Relaxed surfaces of Zr6AlSn (P-6m2)

Miller indices refer to the conventional cell with roughly a = 6.3 Å, c = 5.2 Å. A slab's termination, or an adsorbate's site, needn't be the most stable one. Unless it was free, the lattice is the bulk crystal's, which may come from another functional.

A (20-21) slab (5 Al, 5 Sn and 30 Zr atoms), relaxed in r2SCAN with the first 8 atoms held:
40
Lattice="6.2586 0 0 3.1293 11.5937 0 0 0 25.0145" pbc="T T F"
Al 3.129 1.996 12.305
Zr 6.259 1.982 12.332
Zr 4.667 7.8 12.291
Zr 7.85 7.8 12.291
Zr 1.602 4.673 12.723
Zr 4.657 4.673 12.723
Sn 3.129 10.48 12.704
Zr 6.259 10.5 12.666
Zr 3.129 4.467 7.594
Zr 4.752 10.327 7.619
Zr 7.781 10.328 7.621
Al 6.259 4.659 7.664
Sn 3.132 1.415 7.812
Zr 6.261 1.534 7.949
Zr 4.674 7.17 7.954
Zr 7.84 7.171 7.955
Zr 1.6 3.29 9.881
Zr 4.661 3.29 9.881
Zr 3.132 9.069 9.929
Al 6.26 9.071 9.867
Zr 1.596 0.141 10.314
Zr 4.662 0.141 10.314
Sn 3.129 5.962 10.299
Zr 6.258 6.032 10.297
Zr 1.571 0.739 14.659
Zr 4.69 0.739 14.658
Al 3.129 6.512 14.748
Zr 6.259 6.455 14.749
Zr 3.129 3.403 15.042
Sn 6.258 3.388 15.139
Zr 4.661 9.158 15.128
Zr 7.854 9.158 15.128
Al 3.127 11.052 16.948
Zr 1.62 5.289 17.021
Zr 4.639 5.289 17.021
Zr 6.256 10.882 17.11
Zr 1.548 2.02 17.406
Zr 4.699 2.021 17.404
Zr 3.129 8.037 17.417
Sn 6.258 7.821 17.605

A (10-10) slab (3 Al, 3 Sn and 18 Zr atoms), relaxed in r2SCAN with the first 8 atoms held:
24
Lattice="5.1244 0 0 0 6.2586 0 0 0 29.5273" pbc="T T F"
Zr 2.562 3.129 12.92
Sn 2.562 0 12.963
Zr 0 1.538 13.851
Zr 0 4.72 13.851
Zr 2.562 1.527 15.695
Zr 2.562 4.731 15.695
Al 0 0 16.577
Zr 0 3.129 16.607
Sn 2.562 3.129 7.502
Zr 2.562 0 7.572
Zr 0 1.594 8.448
Zr 0 4.665 8.448
Zr 2.562 1.596 10.302
Zr 2.562 4.663 10.302
Al 0 3.129 11.118
Zr 0 0 11.195
Zr 2.562 0 18.311
Sn 2.562 3.129 18.417
Zr 0 1.549 19.235
Zr 0 4.709 19.235
Zr 2.562 1.557 21.123
Zr 2.562 4.702 21.123
Al 0 3.129 21.838
Zr 0 0 22.069

A (0001) slab (3 Al, 3 Sn and 18 Zr atoms), relaxed in r2SCAN with the first 8 atoms held:
24
Lattice="6.2586 0 0 -3.1293 5.4201 0 0 0 27.8109" pbc="T T F"
Zr 1.527 0.882 12.624
Zr 4.731 0.882 12.624
Sn 0 3.613 12.624
Zr 3.129 3.657 12.624
Al 0 0 15.187
Zr -1.538 2.725 15.187
Zr 1.538 2.725 15.187
Zr 0 5.39 15.187
Sn 0 3.613 7.27
Zr 1.494 0.863 7.635
Zr 4.765 0.863 7.635
Zr 3.129 3.695 7.635
Zr -1.531 2.729 10.028
Zr 1.531 2.729 10.028
Zr 0 5.381 10.028
Al 0 0 10.068
Sn 0 3.613 17.743
Zr 1.539 0.888 17.789
Zr 4.72 0.888 17.789
Zr 3.129 3.644 17.789
Al 0 0 20.239
Zr -1.518 2.737 20.263
Zr 1.518 2.737 20.263
Zr 0 5.366 20.263

A (30-31) slab (6 Al, 6 Sn and 36 Zr atoms), relaxed in r2SCAN with the first 16 atoms held:
48
Lattice="6.2586 0 0 3.1293 16.3006 0 0 0 24.441" pbc="T T F"
Zr 4.667 8.77 10.934
Zr 7.85 8.77 10.934
Sn 3.129 11.481 10.948
Zr 6.259 11.496 10.908
Al 3.129 3.031 11.8
Zr 6.259 3.02 11.829
Zr 1.602 5.74 11.821
Zr 4.657 5.74 11.821
Zr 3.129 0.028 12.612
Zr 4.667 13.602 12.638
Zr 7.85 13.602 12.638
Sn 6.259 0.013 12.652
Al 3.129 7.863 13.504
Zr 6.259 7.853 13.533
Zr 4.657 10.573 13.525
Zr 7.861 10.573 13.525
Sn 3.129 1.839 7.502
Zr 4.771 15.421 7.639
Zr 7.746 15.421 7.639
Zr 6.259 1.668 7.78
Zr 3.129 9.627 8.498
Al 6.259 9.815 8.493
Zr 4.673 12.336 8.451
Zr 7.844 12.336 8.451
Sn 3.129 6.627 9.155
Zr 6.259 6.831 9.193
Zr 1.606 3.905 9.262
Zr 4.653 3.905 9.262
Zr 3.129 14.526 10.096
Al 6.259 14.476 10.069
Zr 1.652 0.881 10.177
Zr 4.606 0.881 10.177
Zr 1.553 2.13 14.275
Zr 4.706 2.13 14.275
Zr 3.129 4.826 14.296
Sn 6.259 4.843 14.371
Al 3.129 12.677 15.099
Zr 4.688 15.369 15.23
Zr 7.829 15.369 15.23
Zr 6.259 12.506 15.301
Zr 1.616 6.994 15.942
Zr 4.643 6.994 15.942
Zr 3.129 9.742 15.942
Sn 6.259 9.578 16.188
Al 6.259 1.242 16.723
Zr 1.543 3.817 16.817
Zr 4.716 3.817 16.817
Zr 3.129 1.203 16.856

A (30-32) slab (7 Al, 7 Sn and 42 Zr atoms), relaxed in r2SCAN with the first 24 atoms held:
56
Lattice="6.2586 0 0 0 18.8107 0 0 0 24.6349" pbc="T T F"
Zr 1.591 2.635 10.453
Zr 4.667 2.635 10.453
Zr 1.602 18.289 10.483
Zr 4.657 18.289 10.483
Sn 3.129 5.241 11.204
Zr 0 5.266 11.169
Al 0 8.376 11.204
Zr 3.129 8.358 11.229
Zr 1.538 14.134 11.93
Zr 4.72 14.134 11.93
Zr 1.527 10.978 11.96
Zr 4.731 10.978 11.96
Zr 3.129 16.765 12.645
Zr 0 1.047 12.705
Al 3.129 1.064 12.68
Sn 0 16.74 12.68
Zr 1.602 3.667 13.436
Zr 4.657 3.667 13.436
Zr 1.591 6.823 13.406
Zr 4.667 6.823 13.406
Zr 0 9.453 14.122
Sn 3.129 9.429 14.157
Zr 3.129 12.546 14.182
Al 0 12.564 14.157
Zr 1.639 17.188 7.634
Zr 4.62 17.188 7.634
Zr 1.686 14.136 7.734
Zr 4.573 14.136 7.734
Sn 3.129 1.04 8.16
Zr 0 1.112 8.286
Zr 3.129 4.096 8.334
Al 0 4.268 8.402
Zr 1.579 6.72 9.011
Zr 4.679 6.72 9.011
Zr 1.517 9.884 9.048
Zr 4.742 9.884 9.048
Sn 0 12.509 9.663
Zr 0 15.688 9.733
Zr 3.129 12.512 9.805
Al 3.129 15.691 9.761
Zr 1.564 15.147 14.887
Zr 4.694 15.147 14.887
Zr 1.6 18.405 14.877
Zr 4.658 18.405 14.877
Al 3.129 5.294 15.516
Zr 3.129 2.249 15.602
Zr 0 5.145 15.631
Sn 0 2.07 15.703
Zr 1.585 7.806 16.279
Zr 4.674 7.806 16.279
Zr 1.516 11.073 16.292
Zr 4.743 11.073 16.292
Al 0 16.654 16.799
Zr 0 13.724 17.006
Zr 3.129 16.479 17.052
Sn 3.129 13.49 17.208

A (10-13) slab (7 Al, 7 Sn and 42 Zr atoms), relaxed in r2SCAN with the first 20 atoms held:
56
Lattice="6.2586 0 0 3.1293 17.0486 0 0 0 26.1324" pbc="T T F"
Zr 4.731 13.49 11.308
Zr 7.786 13.49 11.308
Zr 1.538 4.14 11.568
Zr 4.72 4.14 11.568
Sn 3.129 10.926 12.116
Zr 6.259 10.967 12.103
Zr 3.129 1.511 12.397
Al 6.259 1.54 12.387
Zr 1.602 8.321 12.937
Zr 4.657 8.321 12.937
Zr 4.72 16.019 13.197
Zr 7.797 16.019 13.197
Zr 3.129 5.798 13.732
Sn 6.259 5.757 13.745
Zr 3.129 13.39 14.026
Al 6.259 13.419 14.017
Zr 1.527 3.151 14.566
Zr 4.731 3.151 14.566
Zr 4.667 10.849 14.827
Zr 7.85 10.849 14.827
Al 3.129 16.989 7.741
Zr 6.259 16.976 7.666
Zr 1.64 6.7 8.298
Zr 4.619 6.7 8.298
Zr 4.745 14.531 8.376
Zr 7.772 14.531 8.376
Sn 6.259 4.186 8.731
Zr 3.129 4.323 8.904
Zr 3.129 11.859 9.177
Al 6.259 11.903 9.214
Zr 1.543 1.623 9.648
Zr 4.716 1.623 9.648
Zr 4.643 9.327 9.957
Zr 7.874 9.327 9.957
Zr 3.129 16.093 10.504
Sn 6.259 16.099 10.522
Al 3.129 6.708 10.808
Zr 6.259 6.735 10.778
Zr 6.259 0.528 15.321
Sn 3.129 0.585 15.325
Al 3.129 8.23 15.605
Zr 6.259 8.218 15.641
Zr 4.733 14.986 16.17
Zr 7.784 14.986 16.17
Zr 1.557 5.69 16.481
Zr 4.701 5.69 16.481
Zr 6.259 12.468 16.888
Al 6.259 3.008 17.18
Sn 3.129 12.516 17.209
Zr 3.129 3.044 17.293
Zr 4.608 9.786 17.663
Zr 7.909 9.786 17.663
Zr 1.604 0.675 17.866
Zr 4.654 0.675 17.866
Zr 3.129 7.358 18.426
Sn 6.259 7.332 18.614

A (30-32) slab (7 Al, 7 Sn and 42 Zr atoms), relaxed in r2SCAN with the first 24 atoms held:
56
Lattice="6.2586 0 0 0 18.8107 0 0 0 24.6503" pbc="T T F"
Sn 3.129 5.241 10.488
Zr 0 5.266 10.453
Al 0 8.376 10.488
Zr 3.129 8.358 10.513
Zr 1.527 10.978 11.244
Zr 4.731 10.978 11.244
Zr 1.538 14.134 11.214
Zr 4.72 14.134 11.214
Zr 3.129 16.765 11.93
Zr 0 1.047 11.99
Al 3.129 1.064 11.965
Sn 0 16.74 11.965
Zr 1.602 3.667 12.721
Zr 4.657 3.667 12.721
Zr 1.591 6.823 12.691
Zr 4.667 6.823 12.691
Sn 3.129 9.429 13.441
Zr 0 9.453 13.406
Al 0 12.564 13.441
Zr 3.129 12.546 13.466
Zr 1.527 15.166 14.197
Zr 4.731 15.166 14.197
Zr 1.538 18.322 14.167
Zr 4.72 18.322 14.167
Sn 3.129 1.026 7.537
Zr 0 1.373 7.505
Zr 3.129 4.08 7.616
Al 0 4.286 7.68
Zr 1.582 6.733 8.303
Zr 4.677 6.733 8.303
Zr 1.516 9.888 8.388
Zr 4.743 9.888 8.388
Sn 0 12.537 8.923
Zr 3.129 12.611 9.076
Zr 0 15.598 9.066
Al 3.129 15.735 9.196
Zr 1.583 2.626 9.738
Zr 4.676 2.626 9.738
Zr 1.559 18.231 9.708
Zr 4.7 18.231 9.708
Zr 0 5.348 14.829
Sn 0 2.136 14.901
Zr 3.129 2.084 14.904
Al 3.129 5.266 14.862
Zr 1.52 11.085 15.581
Zr 4.738 11.085 15.581
Zr 1.614 7.791 15.654
Zr 4.644 7.791 15.654
Zr 0 13.746 16.314
Al 0 16.814 16.286
Zr 3.129 16.673 16.409
Sn 3.129 13.539 16.472
Zr 1.534 3.855 16.855
Zr 4.724 3.855 16.855
Zr 1.524 0.563 17.037
Zr 4.734 0.563 17.037

A (10-11) slab (3 Al, 3 Sn and 18 Zr atoms), relaxed in r2SCAN with the first 8 atoms held:
24
Lattice="6.2586 0 0 3.1293 7.459 0 0 0 24.9359" pbc="T T F"
Zr 1.602 1.983 11.224
Zr 4.657 1.983 11.224
Zr 4.667 5.083 11.819
Zr 7.85 5.083 11.819
Zr 3.129 0.061 13.041
Sn 6.259 0.029 13.071
Al 3.129 3.102 13.691
Zr 6.259 3.08 13.712
Zr 4.799 5.885 7.692
Zr 7.718 5.885 7.692
Zr 1.638 1.463 8.134
Zr 4.621 1.463 8.134
Sn 3.129 3.93 9.286
Zr 6.259 3.917 9.399
Zr 3.129 7.06 9.936
Al 6.259 7.04 9.972
Zr 4.688 5.489 14.929
Zr 7.829 5.489 14.929
Zr 1.59 1.208 15.541
Zr 4.668 1.208 15.541
Zr 3.129 3.661 16.772
Sn 6.259 3.452 16.876
Al 3.129 6.592 17.092
Zr 6.259 6.393 17.312

A (30-31) slab (6 Al, 6 Sn and 36 Zr atoms), relaxed in r2SCAN with the first 16 atoms held:
48
Lattice="6.2586 0 0 3.1293 16.3006 0 0 0 24.3714" pbc="T T F"
Zr 3.129 9.655 10.937
Al 6.259 9.666 10.908
Zr 4.731 12.375 10.928
Zr 7.786 12.375 10.928
Zr 1.591 3.937 11.745
Zr 4.667 3.937 11.745
Zr 6.259 6.663 11.719
Sn 3.129 6.648 11.76
Zr 1.602 0.907 12.632
Zr 4.657 0.907 12.632
Zr 3.129 14.488 12.641
Al 6.259 14.498 12.612
Zr 4.667 8.77 13.449
Zr 7.85 8.77 13.449
Zr 6.259 11.496 13.423
Sn 3.129 11.481 13.464
Zr 1.605 2.649 7.638
Zr 4.653 2.649 7.638
Zr 6.259 16.258 7.573
Al 6.259 0.161 7.654
Sn 6.259 13.263 8.26
Zr 3.129 13.39 8.391
Zr 4.749 10.577 8.481
Zr 7.768 10.577 8.481
Al 6.259 4.869 9.151
Zr 1.565 7.512 9.24
Zr 4.694 7.512 9.24
Zr 3.129 4.803 9.282
Zr 4.718 15.42 10.009
Zr 7.799 15.42 10.009
Sn 3.129 1.797 10.085
Zr 6.259 1.914 10.064
Zr 6.259 2.949 14.345
Al 3.129 3.061 14.309
Zr 1.596 5.716 14.359
Zr 4.663 5.716 14.359
Zr 3.129 0.05 15.011
Zr 4.725 13.612 15.091
Zr 7.792 13.612 15.091
Sn 3.129 16.223 15.377
Al 3.129 7.859 15.893
Zr 4.676 10.478 15.947
Zr 7.841 10.478 15.947
Zr 6.259 7.737 16.051
Zr 1.662 2.235 16.676
Zr 4.596 2.235 16.676
Zr 3.129 4.963 16.783
Sn 6.259 4.775 16.962

A (10-13) slab (7 Al, 7 Sn and 42 Zr atoms), relaxed in r2SCAN with the first 20 atoms held:
56
Lattice="6.2586 0 0 3.1293 17.0486 0 0 0 26.6644" pbc="T T F"
Sn 3.129 0.587 11.566
Zr 6.259 0.628 11.553
Al 3.129 8.25 11.838
Zr 6.259 8.221 11.847
Zr 4.731 15.031 12.387
Zr 7.786 15.031 12.387
Zr 1.538 5.68 12.648
Zr 4.72 5.68 12.648
Sn 3.129 12.466 13.196
Zr 6.259 12.508 13.183
Zr 3.129 3.051 13.476
Al 6.259 3.081 13.467
Zr 4.657 9.861 14.017
Zr 7.861 9.861 14.017
Zr 1.591 0.51 14.277
Zr 4.667 0.51 14.277
Zr 3.129 7.338 14.812
Sn 6.259 7.297 14.825
Zr 3.129 14.931 15.105
Al 6.259 14.96 15.096
Zr 4.752 13.379 7.759
Zr 7.765 13.379 7.759
Sn 3.129 10.843 8.134
Zr 6.259 11.026 8.357
Zr 3.129 1.546 8.724
Al 6.259 1.502 8.802
Zr 1.637 8.371 9.296
Zr 4.622 8.371 9.296
Zr 4.756 16.073 9.366
Zr 7.761 16.073 9.366
Sn 6.259 5.768 9.738
Zr 3.129 5.897 10.013
Zr 3.129 13.492 10.219
Al 6.259 13.433 10.25
Zr 1.548 3.198 10.722
Zr 4.711 3.198 10.722
Zr 4.67 10.889 10.97
Zr 7.848 10.889 10.97
Zr 1.542 4.68 15.674
Zr 4.716 4.68 15.674
Zr 4.702 12.378 15.926
Zr 7.815 12.378 15.926
Zr 6.259 2.035 16.417
Sn 3.129 2.126 16.404
Al 3.129 9.734 16.639
Zr 6.259 9.719 16.737
Zr 4.758 16.517 17.286
Zr 7.759 16.517 17.286
Zr 1.52 7.236 17.452
Zr 4.739 7.236 17.452
Zr 6.259 14.01 17.92
Sn 3.129 14.002 18.065
Al 6.259 4.59 18.252
Zr 3.129 4.662 18.345
Zr 1.608 2.274 18.939
Zr 4.65 2.274 18.939

A (10-12) slab (5 Al, 5 Sn and 30 Zr atoms), relaxed in r2SCAN with the first 16 atoms held:
40
Lattice="6.2586 0 0 0 11.9904 0 0 0 25.7942" pbc="T T F"
Zr 0 1.691 10.947
Sn 3.129 1.652 10.965
Zr 1.538 6.844 11.345
Zr 4.72 6.844 11.345
Zr 1.602 11.172 12.133
Zr 4.657 11.172 12.133
Al 0 4.38 12.51
Zr 3.129 4.352 12.523
Sn 0 8.742 13.282
Zr 3.129 8.781 13.263
Zr 1.591 1.944 13.661
Zr 4.667 1.944 13.661
Zr 1.527 6.272 14.449
Zr 4.731 6.272 14.449
Zr 0 11.443 14.839
Al 3.129 11.47 14.826
Zr 1.636 8.932 7.765
Zr 4.623 8.932 7.765
Zr 3.129 2.201 8.015
Al 0 2.174 8.102
Sn 0 6.51 8.513
Zr 3.129 6.673 8.688
Zr 1.624 11.794 9.015
Zr 4.635 11.794 9.015
Zr 1.547 4.112 9.78
Zr 4.711 4.112 9.78
Zr 0 9.314 10.207
Al 3.129 9.287 10.247
Sn 3.129 3.841 15.547
Zr 0 3.759 15.559
Zr 1.561 9.04 15.995
Zr 4.697 9.04 15.995
Zr 1.625 1.324 16.77
Zr 4.634 1.324 16.77
Al 0 6.496 17.056
Zr 3.129 6.566 17.161
Zr 3.129 10.929 17.75
Sn 0 10.932 17.897
Zr 1.608 4.297 18.051
Zr 4.651 4.297 18.051
